Relaxed crystal structures

Zr2WSe7 (P-3m1), relaxed in r2SCAN+rVV10:
{"group": "P-3m1", "cell": {"a": 3.629, "c": 21.915}, "sites": [["Zr", "2d", "1/3", "2/3", 0.3068], ["W", "1a", 0, 0, 0], ["Se", "1b", 0, 0, 0.5], ["Se", "2c", 0, 0, 0.3837], ["Se", "2d", "1/3", "2/3", 0.767], ["Se", "2d", "1/3", "2/3", 0.931]]}

Zr2WSe7 (Pm), relaxed in r2SCAN+rVV10:
{"group": "Pm", "cell": {"a": 5.894, "b": 3.621, "c": 22.37, "beta": 89.41}, "sites": [["Zr", "1a", 0.75, 0, 0.0634], ["Zr", "1b", 0.2514, 0.5, 0.9377], ["Se", "1a", 0.2486, 0, 0.0271], ["Se", "1b", 0.7519, 0.5, 0.974], ["Se", "1a", 0.0557, 0, 0.8633], ["Se", "1a", 0.4549, 0, 0.8637], ["Se", "1b", 0.5448, 0.5, 0.1368], ["Se", "1b", 0.9439, 0.5, 0.1384], ["Se", "1b", 0.253, 0.5, 0.2836], ["Se", "1a", 0.7529, 0, 0.2831], ["Zr", "1b", 0.5919, 0.5, 0.3592], ["Zr", "1a", 0.0916, 0, 0.3591], ["Se", "1b", 0.9287, 0.5, 0.435], ["Se", "1a", 0.4288, 0, 0.4349], ["Se", "1b", 0.2701, 0.5, 0.5731], ["Se", "1a", 0.7701, 0, 0.5731], ["W", "1b", 0.9306, 0.5, 0.6444], ["W", "1a", 0.4302, 0, 0.6444], ["Se", "1b", 0.2649, 0.5, 0.7159], ["Se", "1a", 0.7643, 0, 0.7155]]}

Zr2WSe7 (P1), relaxed in r2SCAN+rVV10:
{"group": "P1", "cell": {"a": 6.579, "b": 6.575, "c": 51.927, "alpha": 94.29, "beta": 86.94, "gamma": 118.15}, "sites": [["Se", "1a", 0.021, 0.979, 0], ["Se", "1a", 0.5212, 0.4806, 0], ["Se", "1a", 0.209, 0.7519, 0.0012], ["Se", "1a", 0.7083, 0.2518, 0.0005], ["Zr", "1a", 0.3553, 0.1334, 0.0342], ["Zr", "1a", 0.8551, 0.6326, 0.0344], ["Se", "1a", 0.6028, 0.89, 0.0506], ["Se", "1a", 0.1026, 0.3896, 0.0506], ["Se", "1a", 0.1029, 0.9071, 0.0746], ["Se", "1a", 0.6026, 0.4062, 0.0747], ["Zr", "1a", 0.3484, 0.6637, 0.0909], ["Zr", "1a", 0.8485, 0.1636, 0.091], ["Se", "1a", 0.4779, 1.0248, 0.1247], ["Se", "1a", -0.0222, 0.5251, 0.1246], ["Se", "1a", 0.7047, 0.8348, 0.1247], ["Se", "1a", 0.2046, 0.3351, 0.1247], ["Se", "1a", 0.3406, 0.2178, 0.1896], ["Se", "1a", 0.8406, 0.7178, 0.1896], ["Se", "1a", 0.3405, 0.7173, 0.1894], ["Se", "1a", 0.8405, 0.2173, 0.1894], ["W", "1a", 0.1666, 0.4016, 0.2215], ["W", "1a", 0.6669, 0.4015, 0.2215], ["W", "1a", 0.167, 0.9015, 0.2215], ["W", "1a", 0.6666, 0.9016, 0.2215], ["Se", "1a", 0.3288, 0.2499, 0.2535], ["Se", "1a", 0.8288, 0.7499, 0.2535], ["Se", "1a", 0.3288, 0.7498, 0.2535], ["Se", "1a", 0.8288, 0.2497, 0.2535], ["Se", "1a", 0.1469, 0.4524, 0.3161], ["Se", "1a", 0.6461, 0.4511, 0.3161], ["Se", "1a", 0.1468, 0.9517, 0.3161], ["Se", "1a", 0.6474, 0.9517, 0.3161], ["W", "1a", 0.3079, 0.2997, 0.3481], ["W", "1a", 0.8091, 0.7993, 0.3481], ["W", "1a", 0.3095, 0.8009, 0.3481], ["W", "1a", 0.8088, 0.3, 0.3481], ["Se", "1a", 0.1351, 0.4855, 0.3801], ["Se", "1a", 0.6335, 0.4825, 0.3801], ["Se", "1a", 0.135, 0.984, 0.3803], ["Se", "1a", 0.6365, 0.9839, 0.3801], ["Se", "1a", 0.4509, 0.0129, 0.4465], ["Se", "1a", 0.1198, 0.3448, 0.4464], ["Se", "1a", 0.7883, 0.6821, 0.4464], ["Zr", "1a", 0.1113, 0.0258, 0.4769], ["Zr", "1a", 0.4447, 0.6921, 0.4762], ["Zr", "1a", 0.7781, 0.3587, 0.4761], ["Se", "1a", 0.7688, 0.0383, 0.5063], ["Se", "1a", 0.1033, 0.7033, 0.5063], ["Se", "1a", 0.4383, 0.3727, 0.5063], ["Se", "1a", 0.422, 0.0636, 0.5652], ["Se", "1a", 0.0887, 0.397, 0.5652], ["Se", "1a", 0.7554, 0.7303, 0.5652], ["Zr", "1a", 0.0806, 0.076, 0.5951], ["Zr", "1a", 0.4139, 0.7427, 0.5951], ["Zr", "1a", 0.7473, 0.4094, 0.5951], ["Se", "1a", 0.7392, 0.0884, 0.625], ["Se", "1a", 0.0725, 0.7551, 0.625], ["Se", "1a", 0.4058, 0.4218, 0.625], ["Se", "1a", 0.391, 0.1139, 0.6839], ["Se", "1a", 0.0577, 0.4473, 0.6839], ["Se", "1a", 0.7244, 0.7806, 0.6839], ["Zr", "1a", 0.0496, 0.1263, 0.7138], ["Zr", "1a", 0.3829, 0.793, 0.7138], ["Zr", "1a", 0.7162, 0.4596, 0.7138], ["Se", "1a", 0.7082, 0.1388, 0.7438], ["Se", "1a", 0.0415, 0.8054, 0.7438], ["Se", "1a", 0.3748, 0.4721, 0.7438], ["Se", "1a", 0.3602, 0.1647, 0.8027], ["Se", "1a", 0.0262, 0.4971, 0.8027], ["Se", "1a", 0.6934, 0.8311, 0.8027], ["Zr", "1a", 0.0185, 0.1755, 0.8325], ["Zr", "1a", 0.351, 0.8422, 0.8324], ["Zr", "1a", 0.6851, 0.5096, 0.8327], ["Se", "1a", 0.6774, 0.1887, 0.8627], ["Se", "1a", 0.01, 0.8554, 0.8625], ["Se", "1a", 0.3439, 0.5238, 0.8625], ["Se", "1a", 1.1117, 0.3441, 0.9447], ["Se", "1a", 0.3669, 0.2435, 0.9153], ["Se", "1a", 0.3919, 0.9698, 0.9371], ["Se", "1a", 1.0468, 0.602, 0.9246]]}

Zr2WSe7 (P21/m), relaxed in r2SCAN+rVV10:
{"group": "P2_1/m", "cell": {"a": 11.038, "b": 3.635, "c": 48.917, "beta": 89.72}, "sites": [["Zr", "2e", 0.2322, 0.75, 0.0465], ["Zr", "2e", 0.128, 0.25, 0.128], ["Se", "2e", 0.3071, 0.25, 0.0845], ["Se", "2e", 0.0531, 0.75, 0.09], ["Se", "2e", 0.0659, 0.25, 0.0293], ["Se", "2e", 0.2943, 0.75, 0.1452], ["Se", "2e", 0.2522, 0.25, 0.0053], ["Se", "2e", 0.1082, 0.75, 0.1693], ["Se", "2e", 0.4934, 0.75, 0.0346], ["Se", "2e", 0.867, 0.25, 0.1399], ["Zr", "2e", 0.5465, 0.25, 0.0716], ["Zr", "2e", 0.8138, 0.75, 0.1029], ["Se", "2e", 0.5758, 0.75, 0.1119], ["Se", "2e", 0.7846, 0.25, 0.0626], ["Zr", "2e", 0.5926, 0.75, 0.2207], ["Zr", "2e", 0.489, 0.25, 0.3015], ["Se", "2e", 0.6671, 0.25, 0.2588], ["Se", "2e", 0.4123, 0.75, 0.2639], ["Se", "2e", 0.4267, 0.25, 0.2034], ["Se", "2e", 0.6542, 0.75, 0.3208], ["Se", "2e", 0.6133, 0.25, 0.1795], ["Se", "2e", 0.4614, 0.75, 0.3417], ["Se", "2e", 0.854, 0.75, 0.2093], ["Se", "2e", 0.2259, 0.25, 0.3148], ["Zr", "2e", 0.9072, 0.25, 0.2463], ["Zr", "2e", 0.1736, 0.75, 0.278], ["Se", "2e", 0.9349, 0.75, 0.2868], ["Se", "2e", 0.1445, 0.25, 0.2375], ["Se", "2e", 0.5345, 0.25, 0.4011], ["Se", "2e", 0.0341, 0.25, 0.4005], ["Se", "2e", 0.2839, 0.75, 0.4007], ["Se", "2e", 0.7837, 0.75, 0.4006], ["W", "2e", 0.4548, 0.75, 0.4341], ["W", "2e", 0.955, 0.75, 0.4337], ["W", "2e", 0.2046, 0.25, 0.4338], ["W", "2e", 0.7055, 0.25, 0.434], ["Se", "2e", 0.5328, 0.25, 0.4673], ["Se", "2e", 0.0323, 0.25, 0.467], ["Se", "2e", 0.282, 0.75, 0.4671], ["Se", "2e", 0.7833, 0.75, 0.4671]]}

Zr2Se5 (P21/m), relaxed in r2SCAN+rVV10:
{"group": "P2_1/m", "cell": {"a": 10.865, "b": 3.775, "c": 9.342, "beta": 114.63}, "sites": [["Zr", "2e", 0.1344, 0.75, 0.2352], ["Zr", "2e", 0.3994, 0.25, 0.0924], ["Se", "2e", 0.1318, 0.25, 0.019], ["Se", "2e", 0.0004, 0.25, 0.3299], ["Se", "2e", 0.2383, 0.25, 0.4685], ["Se", "2e", 0.4214, 0.75, 0.3007], ["Se", "2e", 0.3438, 0.75, 0.8628]]}

Zr2WSe7 (P21/m), relaxed in r2SCAN+rVV10:
{"group": "P2_1/m", "cell": {"a": 16.528, "b": 3.605, "c": 9.266, "beta": 119.72}, "sites": [["Zr", "2e", 0.0892, 0.75, 0.2531], ["Zr", "2e", 0.2833, 0.25, 0.1637], ["W", "2e", 0.4423, 0.75, 0.0316], ["Se", "2e", 0.0944, 0.25, 0.038], ["Se", "2e", 0.9909, 0.25, 0.3233], ["Se", "2e", 0.1531, 0.25, 0.5063], ["Se", "2e", 0.2885, 0.75, 0.3781], ["Se", "2e", 0.2565, 0.75, 0.9329], ["Se", "2e", 0.4629, 0.25, 0.2585], ["Se", "2e", 0.3835, 0.25, 0.8074]]}

Zr2WSe7 (P21/m), relaxed in r2SCAN+rVV10:
{"group": "P2_1/m", "cell": {"a": 16.499, "b": 11.036, "c": 9.187, "beta": 120.23}, "sites": [["Zr", "2e", 0.0936, 0.25, 0.2589], ["Zr", "4f", 0.0882, 0.5824, 0.2547], ["Zr", "2e", 0.2702, 0.75, 0.1713], ["Zr", "4f", 0.2915, 0.416, 0.1705], ["W", "2e", 0.4453, 0.25, 0.0332], ["W", "4f", 0.4353, 0.6233, 0.0575], ["Se", "2e", 0.0895, 0.75, 0.0347], ["Se", "4f", 0.0968, 0.4175, 0.0432], ["Se", "2e", 0.989, 0.75, 0.3187], ["Se", "4f", 0.9938, 0.4151, 0.3278], ["Se", "2e", 0.1519, 0.75, 0.5076], ["Se", "4f", 0.1574, 0.4178, 0.5108], ["Se", "2e", 0.2916, 0.25, 0.3815], ["Se", "4f", 0.2906, 0.5809, 0.384], ["Se", "2e", 0.2598, 0.25, 0.9378], ["Se", "4f", 0.2571, 0.5874, 0.9387], ["Se", "2e", 0.4658, 0.75, 0.3011], ["Se", "4f", 0.4673, 0.4209, 0.2668], ["Se", "2e", 0.3811, 0.75, 0.802], ["Se", "4f", 0.3967, 0.4215, 0.8329]]}

Zr2WSe7 (C2), relaxed in r2SCAN+rVV10:
{"group": "C2", "cell": {"a": 6.666, "b": 11.32, "c": 27.052, "beta": 93.41}, "sites": [["Zr", "2a", 0, 0, 0], ["Zr", "2a", 0, 0.3084, 0], ["Zr", "4c", 0.0553, 0.3202, 0.7462], ["Zr", "4c", 0.0552, 0.9882, 0.746], ["Zr", "4c", 0.0566, 0.6542, 0.7471], ["W", "2b", 0, 0.486, 0.5], ["W", "2b", 0, 0.9858, 0.5], ["W", "4c", 0.2496, 0.7356, 0.5], ["Se", "4c", 0.014, 0.1531, 0.5616], ["Se", "4c", 0.015, 0.6531, 0.5619], ["Se", "4c", 0.0666, 0.6542, 0.903], ["Se", "4c", 0.0953, 0.1541, 0.196], ["Se", "4c", 0.0999, 0.4866, 0.1957], ["Se", "4c", 0.0996, 0.8219, 0.1957], ["Se", "4c", 0.1283, 0.1542, 0.9411], ["Se", "4c", 0.1792, 0.4686, 0.9359], ["Se", "4c", 0.1792, 0.8398, 0.9359], ["Se", "4c", 0.2092, 0.4881, 0.6889], ["Se", "4c", 0.2095, 0.8202, 0.6889], ["Se", "4c", 0.2135, 0.1543, 0.6887], ["Se", "4c", 0.2346, 0.4034, 0.4384], ["Se", "4c", 0.2348, 0.9027, 0.4384]]}

Zr2WSe7 (P1), relaxed in r2SCAN+rVV10:
{"group": "P1", "cell": {"a": 9.765, "b": 9.749, "c": 22.975, "alpha": 92.18, "beta": 83.88, "gamma": 115.92}, "sites": [["Se", "1a", 0.01, 0.01, 0], ["Se", "1a", 0.2611, 0.7597, 0.0013], ["Se", "1a", 0.5099, 0.5078, 0.0027], ["Se", "1a", 0.7602, 0.2581, 0.0011], ["Se", "1a", 0.2194, 0.2518, -0.0064], ["Se", "1a", 0.4671, 1.0035, -0.0049], ["Se", "1a", 0.7162, 0.7514, -0.0052], ["Se", "1a", 0.9684, 0.5005, -0.0063], ["Zr", "1a", 0.2255, 0.0062, 0.0659], ["Zr", "1a", 0.4773, 0.757, 0.0666], ["Zr", "1a", 0.7272, 0.5048, 0.0663], ["Zr", "1a", -0.022, 0.2568, 0.0655], ["Se", "1a", 0.4633, 0.2538, 0.1131], ["Se", "1a", 0.7152, 0.0062, 0.1131], ["Se", "1a", -0.0369, 0.7544, 0.1125], ["Se", "1a", 0.2148, 0.5069, 0.1125], ["Se", "1a", 0.0803, 0.1308, 0.149], ["Se", "1a", 0.3307, 0.8814, 0.1496], ["Se", "1a", 0.581, 0.6306, 0.1498], ["Se", "1a", 0.8309, 0.3802, 0.1493], ["Zr", "1a", 0.3179, 0.3797, 0.1962], ["Zr", "1a", 0.5683, 0.1286, 0.1963], ["Zr", "1a", 0.8181, 0.8778, 0.1967], ["Zr", "1a", 0.0683, 0.6302, 0.1959], ["Se", "1a", 0.3057, 0.1562, 0.2686], ["Se", "1a", 0.5527, 0.8961, 0.2639], ["Se", "1a", 0.8118, 0.651, 0.2683], ["Se", "1a", 0.0536, 0.3939, 0.2601], ["Se", "1a", 0.5501, 0.3619, 0.2608], ["Se", "1a", 0.7945, 0.1036, 0.2656], ["Se", "1a", 0.05, 0.8656, 0.2597], ["Se", "1a", 0.2915, 0.6031, 0.2667], ["Zr", "1a", -0.1136, -0.1468, 0.4889], ["W", "1a", 0.2206, -0.1402, 0.4903], ["W", "1a", 0.5338, -0.156, 0.4903], ["W", "1a", -0.106, 0.2044, 0.4893], ["W", "1a", 0.2219, 0.1917, 0.4891], ["W", "1a", 0.551, 0.1874, 0.4902], ["W", "1a", -0.1215, 0.5187, 0.4898], ["W", "1a", 0.214, 0.5249, 0.4898], ["W", "1a", 0.5478, 0.5177, 0.4893], ["Se", "1a", 0.0245, 0.0934, 0.4154], ["Se", "1a", 0.3526, 0.0783, 0.4168], ["Se", "1a", 0.6842, 0.0727, 0.4198], ["Se", "1a", 0.0171, 0.4189, 0.416], ["Se", "1a", 0.348, 0.4126, 0.4165], ["Se", "1a", 0.6811, 0.4074, 0.4165], ["Se", "1a", 0.0202, 0.7414, 0.4136], ["Se", "1a", 0.3421, 0.7433, 0.4163], ["Se", "1a", 0.6667, 0.7366, 0.416], ["Se", "1a", -0.0134, 0.0895, 0.562], ["Se", "1a", 0.3132, 0.076, 0.5632], ["Se", "1a", 0.6491, 0.0695, 0.5604], ["Se", "1a", -0.0224, 0.4142, 0.5633], ["Se", "1a", 0.31, 0.4084, 0.5619], ["Se", "1a", 0.642, 0.4044, 0.563], ["Se", "1a", -0.0212, 0.7386, 0.5658], ["Se", "1a", 0.3025, 0.7383, 0.5645], ["Se", "1a", 0.6304, 0.7322, 0.5627], ["Se", "1a", 0.4563, 0.7159, 0.7113], ["Se", "1a", 0.6006, 0.1472, 0.7121], ["Se", "1a", 0.742, 0.5728, 0.711], ["Se", "1a", 0.8853, 1.0025, 0.7121], ["Se", "1a", 1.0293, 0.4297, 0.7119], ["Se", "1a", 0.1721, 0.861, 0.7108], ["Se", "1a", 0.3145, 0.2878, 0.712], ["Zr", "1a", 0.1079, 0.0536, 0.7811], ["Zr", "1a", 0.2499, 0.4818, 0.7813], ["Zr", "1a", 0.3936, 0.9104, 0.7801], ["Zr", "1a", 0.5352, 0.3389, 0.7817], ["Zr", "1a", 0.6793, 0.7674, 0.7801], ["Zr", "1a", 0.8212, 0.1959, 0.7815], ["Zr", "1a", 0.9651, 0.6252, 0.7795], ["Se", "1a", 0.7581, 0.3911, 0.8502], ["Se", "1a", 0.6145, 0.9596, 0.8498], ["Se", "1a", 0.4719, 0.5332, 0.8502], ["Se", "1a", 0.3285, 0.1021, 0.8506], ["Se", "1a", 0.1861, 0.6762, 0.8491], ["Se", "1a", 1.0429, 0.2464, 0.8509], ["Se", "1a", 0.9012, 0.817, 0.8491]]}

ZrSe2 (Pmmn), relaxed in r2SCAN+rVV10:
{"group": "Pmmn", "origin": 2, "cell": {"a": 5.354, "b": 3.786, "c": 7.988}, "sites": [["Zr", "2b", 0.25, 0.75, 0.1611], ["Se", "2a", 0.25, 0.25, 0.8992], ["Se", "2a", 0.25, 0.25, 0.3745]]}

Zr2Se5 (P21/m), relaxed in r2SCAN+rVV10:
{"group": "P2_1/m", "cell": {"a": 5.426, "b": 3.823, "c": 16.101, "beta": 97.26}, "sites": [["Zr", "2e", 0.9856, 0.25, 0.8864], ["Zr", "2e", 0.4418, 0.75, 0.7009], ["Se", "2e", 0.2419, 0.75, 0.9747], ["Se", "2e", 0.4807, 0.25, 0.8241], ["Se", "2e", 0.9596, 0.75, 0.7625], ["Se", "2e", 0.1894, 0.25, 0.5983], ["Se", "2e", 0.6237, 0.25, 0.6018]]}

Zr2Se5 (Pmmn), relaxed in r2SCAN+rVV10:
{"group": "Pmmn", "origin": 2, "cell": {"a": 5.386, "b": 3.772, "c": 17.573}, "sites": [["Se", "2a", 0.25, 0.25, 0.0531], ["Zr", "2b", 0.25, 0.75, 0.1511], ["Se", "2a", 0.25, 0.25, 0.804], ["Se", "2a", 0.25, 0.25, 0.2647], ["Zr", "2b", 0.25, 0.75, 0.6861], ["Se", "4f", 0.0316, 0.25, 0.5941]]}

Zr2WSe7 (P1), relaxed in r2SCAN+rVV10:
{"group": "P1", "cell": {"a": 6.647, "b": 12.32, "c": 23.16, "alpha": 89.57, "beta": 89.12, "gamma": 102.32}, "sites": [["Zr", "1a", 0.0835, 0.9445, 0.42], ["Zr", "1a", 0.3331, 0.6948, 0.4204], ["Zr", "1a", 0.583, 0.4445, 0.4205], ["Zr", "1a", 0.8334, 0.1942, 0.4202], ["Zr", "1a", 0.9096, 0.0495, 0.5786], ["Zr", "1a", 0.6594, 0.2998, 0.5789], ["Zr", "1a", 0.4093, 0.5497, 0.5792], ["Zr", "1a", 0.1595, 0.7993, 0.5789], ["Zr", "1a", 0.6061, 0.9549, 0.2897], ["Zr", "1a", 0.8555, 0.705, 0.2902], ["Zr", "1a", 0.1055, 0.4553, 0.2906], ["Zr", "1a", 0.3561, 0.2052, 0.2901], ["Zr", "1a", 0.3871, 0.0388, 0.7085], ["Zr", "1a", 0.1366, 0.2888, 0.7089], ["Zr", "1a", 0.8866, 0.5391, 0.7095], ["Zr", "1a", 0.6372, 0.7892, 0.7091], ["Se", "1a", 0.3715, 0.8772, 0.4816], ["Se", "1a", 0.6211, 0.6272, 0.4818], ["Se", "1a", 0.8716, 0.377, 0.4817], ["Se", "1a", 0.122, 0.127, 0.4815], ["Se", "1a", 0.6213, 0.1171, 0.5174], ["Se", "1a", 0.3707, 0.3671, 0.5176], ["Se", "1a", 0.1211, 0.6168, 0.5176], ["Se", "1a", 0.8716, 0.8668, 0.5173], ["Se", "1a", 0.4696, 0.0766, 0.376], ["Se", "1a", 0.7193, 0.8272, 0.3761], ["Se", "1a", 0.9688, 0.5772, 0.3764], ["Se", "1a", 0.2191, 0.3266, 0.3764], ["Se", "1a", 0.5238, 0.9167, 0.6227], ["Se", "1a", 0.2736, 0.1674, 0.6227], ["Se", "1a", 0.0232, 0.4176, 0.6231], ["Se", "1a", 0.7734, 0.6669, 0.6232], ["Se", "1a", 0.2266, 0.8276, 0.334], ["Se", "1a", 0.4764, 0.5776, 0.3345], ["Se", "1a", 0.7265, 0.3275, 0.3344], ["Se", "1a", 0.9767, 0.0774, 0.3339], ["Se", "1a", 0.7662, 0.1666, 0.6646], ["Se", "1a", 0.516, 0.4167, 0.6652], ["Se", "1a", 0.2662, 0.6665, 0.6653], ["Se", "1a", 0.0163, 0.9165, 0.6647], ["Se", "1a", 0.3308, 0.021, 0.2173], ["Se", "1a", 0.5778, 0.7688, 0.2184], ["Se", "1a", 0.8291, 0.5191, 0.2184], ["Se", "1a", 0.0821, 0.2714, 0.2173], ["Se", "1a", 0.6647, 0.9755, 0.7803], ["Se", "1a", 0.4112, 0.2233, 0.7815], ["Se", "1a", 0.1616, 0.4727, 0.782], ["Se", "1a", 0.915, 0.7249, 0.7808], ["Se", "1a", 0.6515, 0.1459, 0.2225], ["Se", "1a", 0.8981, 0.8948, 0.2209], ["Se", "1a", 0.1482, 0.6457, 0.2222], ["Se", "1a", 0.4016, 0.3969, 0.2239], ["Se", "1a", 0.3453, 0.8488, 0.7775], ["Se", "1a", 0.092, 0.0972, 0.7756], ["Se", "1a", 0.841, 0.3478, 0.7763], ["Se", "1a", 0.5942, 0.5994, 0.7781], ["W", "1a", -0.045, -0.0406, -0.0005], ["W", "1a", 0.4546, -0.0408, -0.0009], ["W", "1a", 0.83, 0.2094, -0.0002], ["W", "1a", 0.3298, 0.2094, -0.0007], ["W", "1a", 0.7054, 0.4595, 0], ["W", "1a", 0.2056, 0.4596, -0.0004], ["W", "1a", 0.5803, 0.7094, -0.0005], ["W", "1a", 0.0807, 0.7095, -0.0004], ["Se", "1a", 0.0367, 0.1227, 0.0701], ["Se", "1a", 0.5359, 0.1228, 0.0694], ["Se", "1a", 0.9121, 0.3732, 0.0704], ["Se", "1a", 0.4118, 0.3726, 0.0697], ["Se", "1a", 0.7873, 0.6239, 0.0702], ["Se", "1a", 0.2878, 0.6231, 0.0699], ["Se", "1a", 0.6614, 0.8737, 0.0696], ["Se", "1a", 0.1621, 0.8731, 0.0699], ["Se", "1a", 0.0448, 0.1264, 0.9293], ["Se", "1a", 0.546, 0.1263, 0.9289], ["Se", "1a", 0.9207, 0.3763, 0.9298], ["Se", "1a", 0.4213, 0.3767, 0.929], ["Se", "1a", 0.796, 0.6256, 0.9296], ["Se", "1a", 0.2958, 0.6263, 0.929], ["Se", "1a", 0.6706, 0.8755, 0.929], ["Se", "1a", 0.1695, 0.8761, 0.929]]}

Zr2WSe7 (P21/m), relaxed in r2SCAN+rVV10:
{"group": "P2_1/m", "cell": {"a": 5.495, "b": 3.605, "c": 44.751, "beta": 91.04}, "sites": [["Zr", "2e", 0.0991, 0.25, 0.2197], ["Zr", "2e", 0.1295, 0.25, 0.4283], ["Zr", "2e", 0.3806, 0.25, 0.6383], ["Zr", "2e", 0.391, 0.25, 0.7136], ["W", "2e", 0.0808, 0.25, 0.9276], ["W", "2e", 0.4186, 0.25, 0.0724], ["Se", "2e", 0.0896, 0.25, 0.536], ["Se", "2e", 0.1299, 0.25, 0.8161], ["Se", "2e", 0.3668, 0.25, 0.3241], ["Se", "2e", 0.4188, 0.25, 0.8913], ["Se", "2e", 0.6023, 0.25, 0.2419], ["Se", "2e", 0.4294, 0.25, 0.9641], ["Se", "2e", 0.6261, 0.25, 0.4063], ["Se", "2e", 0.6444, 0.25, 0.5354], ["Se", "2e", 0.6826, 0.25, 0.8161], ["Se", "2e", 0.8617, 0.25, 0.3241], ["Se", "2e", 0.8773, 0.25, 0.6176], ["Se", "2e", 1.0704, 0.25, 0.0359], ["Se", "2e", 0.8941, 0.25, 0.7343], ["Se", "2e", 1.0811, 0.25, 0.109]]}

Zr2WSe7 (Pm), relaxed in r2SCAN+rVV10:
{"group": "Pm", "cell": {"a": 6.592, "b": 22.738, "c": 12.177, "beta": 101.43}, "sites": [["Zr", "2c", 0, 0.2915, 0], ["Zr", "2c", 0.2493, 0.2914, 0.7501], ["Zr", "2c", 0.4992, 0.2921, 0.5001], ["Zr", "2c", 0.7498, 0.2923, 0.25], ["Zr", "2c", 0.4998, 0.4256, -0.0002], ["Zr", "2c", 0.7495, 0.4255, 0.7502], ["Zr", "2c", -0.0006, 0.4257, 0.5003], ["Zr", "2c", 0.2497, 0.4257, 0.2499], ["Se", "1b", 0.189, 0.5, 0.0609], ["Se", "1b", 0.4387, 0.5, 0.8112], ["Se", "1b", 0.6885, 0.5, 0.5614], ["Se", "1b", 0.9389, 0.5, 0.3111], ["Se", "1b", 0.5606, 0.5, 0.1887], ["Se", "1b", 0.8106, 0.5, 0.9388], ["Se", "1b", 0.0602, 0.5, 0.6892], ["Se", "1b", 0.3102, 0.5, 0.4391], ["Se", "2c", 0.3747, 0.3398, 0.1249], ["Se", "2c", 0.6246, 0.3395, 0.875], ["Se", "2c", 0.8745, 0.3397, 0.6252], ["Se", "2c", 0.1245, 0.3401, 0.3751], ["Se", "2c", 0.1247, 0.3824, 0.875], ["Se", "2c", 0.3743, 0.3826, 0.6255], ["Se", "2c", 0.6245, 0.3829, 0.3751], ["Se", "2c", 0.8749, 0.3827, 0.1246], ["Se", "2c", 0.3028, 0.2239, 0.9377], ["Se", "2c", 0.5504, 0.2235, 0.6869], ["Se", "2c", 0.8006, 0.2248, 0.4379], ["Se", "2c", 0.053, 0.2252, 0.1886], ["Se", "2c", 0.699, 0.2237, 0.0632], ["Se", "2c", 0.9471, 0.2236, 0.8127], ["Se", "2c", 0.1962, 0.2248, 0.5616], ["Se", "2c", 0.448, 0.225, 0.312], ["W", "1a", -0.0759, 0, -0.0375], ["W", "1a", 0.4255, 0, -0.0366], ["W", "1a", 0.7992, 0, 0.2126], ["W", "1a", 0.2997, 0, 0.2135], ["W", "1a", 0.6763, 0, 0.4633], ["W", "1a", 0.1758, 0, 0.4639], ["W", "1a", 0.552, 0, 0.7135], ["W", "1a", 0.0508, 0, 0.7133], ["Se", "2c", 0.0115, 0.0717, 0.1275], ["Se", "2c", 0.5109, 0.0722, 0.1285], ["Se", "2c", 0.8882, 0.0719, 0.3777], ["Se", "2c", 0.3875, 0.072, 0.3791], ["Se", "2c", 0.7637, 0.0723, 0.6281], ["Se", "2c", 0.2639, 0.0718, 0.6291], ["Se", "2c", 0.6369, 0.0724, 0.8782], ["Se", "2c", 0.1374, 0.0718, 0.8782]]}
